Relaxed structures: Fm-3m Au(111) on P63/mmc NbSe2(0001)

13 cells of Au(111) on 9 of NbSe2(0001), with [4-1-3] along [11-20]; the film is strained by −0.8% and −0.8% in the plane and +1.2% along its normal. The learned potential PET-MAD placed the film on the substrate, for up to three pairs of terminations. DFT then relaxed up to 6 Å on each side of the interface, with the rest of the substrate held and the rest of the film rigid, and the same atoms of each slab alone.

The interface (Au65Nb18Se36), relaxed in r2SCAN+rVV10:
119
Lattice="10.3998 0 0 -5.1999 9.0065 0 0 0 35.84" pbc="T T F"
Se -0.009 2.002 7.01
Se 3.458 2.002 7.01
Se 6.924 2.002 7.01
Se -1.742 5.004 7.01
Se 1.724 5.004 7.01
Se 5.191 5.004 7.01
Se -3.475 8.006 7.01
Se -0.009 8.006 7.01
Se 3.458 8.006 7.01
Nb 3.461 0.002 8.677
Nb 6.927 0.002 8.677
Nb 10.394 0.002 8.677
Nb 1.728 3.004 8.677
Nb 5.194 3.004 8.677
Nb 8.661 3.004 8.677
Nb -0.006 6.006 8.677
Nb 3.461 6.006 8.677
Nb 6.927 6.006 8.677
Se -0.006 2.007 10.326
Se 3.461 2.007 10.326
Se 6.927 2.007 10.326
Se -1.739 5.009 10.326
Se 1.727 5.009 10.326
Se 5.194 5.009 10.326
Se -3.472 8.011 10.326
Se -0.006 8.011 10.326
Se 3.461 8.011 10.326
Se 1.716 1.02 13.299
Se 0.017 4.007 13.299
Se 3.428 4.015 13.293
Se 1.751 6.987 13.33
Se 5.191 1.006 13.353
Se 8.695 1.021 13.354
Se 6.931 4.024 13.381
Se -1.724 7 13.363
Se 5.189 7.014 13.354
Nb 1.759 8.985 14.933
Nb 0.06 0.011 15.005
Nb 3.371 0.015 14.969
Nb 1.722 3.003 14.987
Nb -1.67 3.06 14.977
Nb 5.104 3.065 14.958
Nb 0.02 5.959 14.977
Nb 3.479 5.966 15.002
Nb -3.498 6.064 15.02
Se 5.197 0.998 16.567
Se 8.636 1.048 16.615
Se 6.886 3.997 16.619
Se -1.675 7.018 16.641
Se 1.756 7.033 16.633
Se 1.733 1.005 16.693
Se 0.005 4.016 16.689
Se 3.433 3.962 16.686
Se 5.171 7.024 16.684
Au 5.296 0.938 19.196
Au 8.154 1.53 19.241
Au 6.218 3.707 19.24
Au 2.452 0.302 19.298
Au 3.344 3.063 19.294
Au -0.765 7.177 19.269
Au 2.065 7.769 19.262
Au 0.499 2.322 19.394
Au -1.443 4.386 19.373
Au 1.307 5.064 19.398
Au 4.146 5.767 19.377
Au -3.483 6.482 19.384
Au 4.905 8.49 19.366
Au 3.739 1.383 21.645
Au 6.53 2.043 21.609
Au 0.51 8.316 21.631
Au 0.911 0.665 21.73
Au -1.098 2.727 21.722
Au 1.739 3.436 21.737
Au 4.565 4.113 21.691
Au 7.335 4.819 21.715
Au -0.283 5.556 21.73
Au 2.525 6.215 21.727
Au -2.269 7.643 21.706
Au 3.29 8.966 21.683
Au 5.329 6.897 21.755
Au 6.936 0.417 24.079
Au 9.736 1.109 24.079
Au 2.136 1.802 24.079
Au 4.936 2.495 24.079
Au 7.736 3.188 24.079
Au 0.136 3.881 24.079
Au 2.936 4.573 24.079
Au 5.736 5.266 24.079
Au -1.864 5.959 24.079
Au 0.936 6.652 24.079
Au 3.736 7.345 24.079
Au -3.864 8.037 24.079
Au -1.064 8.73 24.079
Au 2.541 0.184 26.48
Au 5.341 0.876 26.48
Au 8.141 1.569 26.48
Au 0.541 2.262 26.48
Au 3.341 2.955 26.48
Au 6.141 3.648 26.48
Au -1.459 4.34 26.48
Au 1.341 5.033 26.48
Au 4.141 5.726 26.48
Au -3.459 6.419 26.48
Au -0.659 7.112 26.48
Au 2.141 7.804 26.48
Au 4.941 8.497 26.48
Au 0.942 0.647 28.942
Au 3.742 1.34 28.942
Au 6.542 2.033 28.942
Au -1.058 2.726 28.942
Au 1.742 3.418 28.942
Au 4.542 4.111 28.942
Au 7.342 4.804 28.942
Au -0.258 5.497 28.942
Au 2.542 6.19 28.942
Au 5.342 6.882 28.942
Au -2.258 7.575 28.942
Au 0.542 8.268 28.942
Au 3.342 8.961 28.942

The strained slab of Fm-3m Au(111) alone (Au65), relaxed in r2SCAN+rVV10:
65
Lattice="10.3998 0 0 -5.1999 9.0065 0 0 0 23.04" pbc="T T F"
Au 2.551 0.232 6.709
Au 5.351 0.925 6.71
Au 8.152 1.617 6.709
Au 0.552 2.31 6.709
Au 3.351 3.003 6.71
Au 6.151 3.696 6.709
Au -1.449 4.388 6.709
Au 1.351 5.082 6.709
Au 4.151 5.774 6.709
Au -3.448 6.467 6.709
Au -0.649 7.16 6.709
Au 2.151 7.853 6.709
Au 4.952 8.545 6.709
Au 8.54 0 9.146
Au 0.94 0.693 9.146
Au 3.74 1.386 9.146
Au 6.54 2.079 9.146
Au -1.06 2.772 9.146
Au 1.74 3.464 9.146
Au 4.54 4.157 9.146
Au 7.34 4.85 9.146
Au -0.26 5.543 9.145
Au 2.541 6.235 9.145
Au 5.34 6.928 9.146
Au -2.26 7.621 9.145
Au 0.54 8.314 9.146
Au 6.944 0.448 11.524
Au -0.656 1.141 11.524
Au 2.144 1.833 11.524
Au 4.944 2.526 11.524
Au 7.744 3.219 11.524
Au 0.144 3.912 11.524
Au 2.944 4.604 11.524
Au 5.744 5.297 11.524
Au -1.856 5.99 11.524
Au 0.944 6.683 11.524
Au 3.744 7.376 11.524
Au -3.856 8.069 11.524
Au -1.056 8.761 11.524
Au 2.549 0.215 13.925
Au 5.349 0.907 13.925
Au 8.149 1.6 13.925
Au 0.549 2.293 13.925
Au 3.349 2.986 13.925
Au 6.149 3.679 13.925
Au -1.451 4.372 13.925
Au 1.349 5.064 13.925
Au 4.149 5.757 13.925
Au -3.451 6.45 13.925
Au -0.651 7.143 13.925
Au 2.149 7.836 13.925
Au 4.949 8.528 13.925
Au 0.95 0.678 16.387
Au 3.75 1.371 16.387
Au 6.55 2.064 16.387
Au -1.05 2.757 16.387
Au 1.75 3.449 16.387
Au 4.55 4.142 16.387
Au 7.35 4.835 16.387
Au -0.25 5.528 16.387
Au 2.55 6.221 16.387
Au 5.35 6.913 16.387
Au -2.25 7.606 16.387
Au 0.55 8.299 16.387
Au 3.35 8.992 16.387
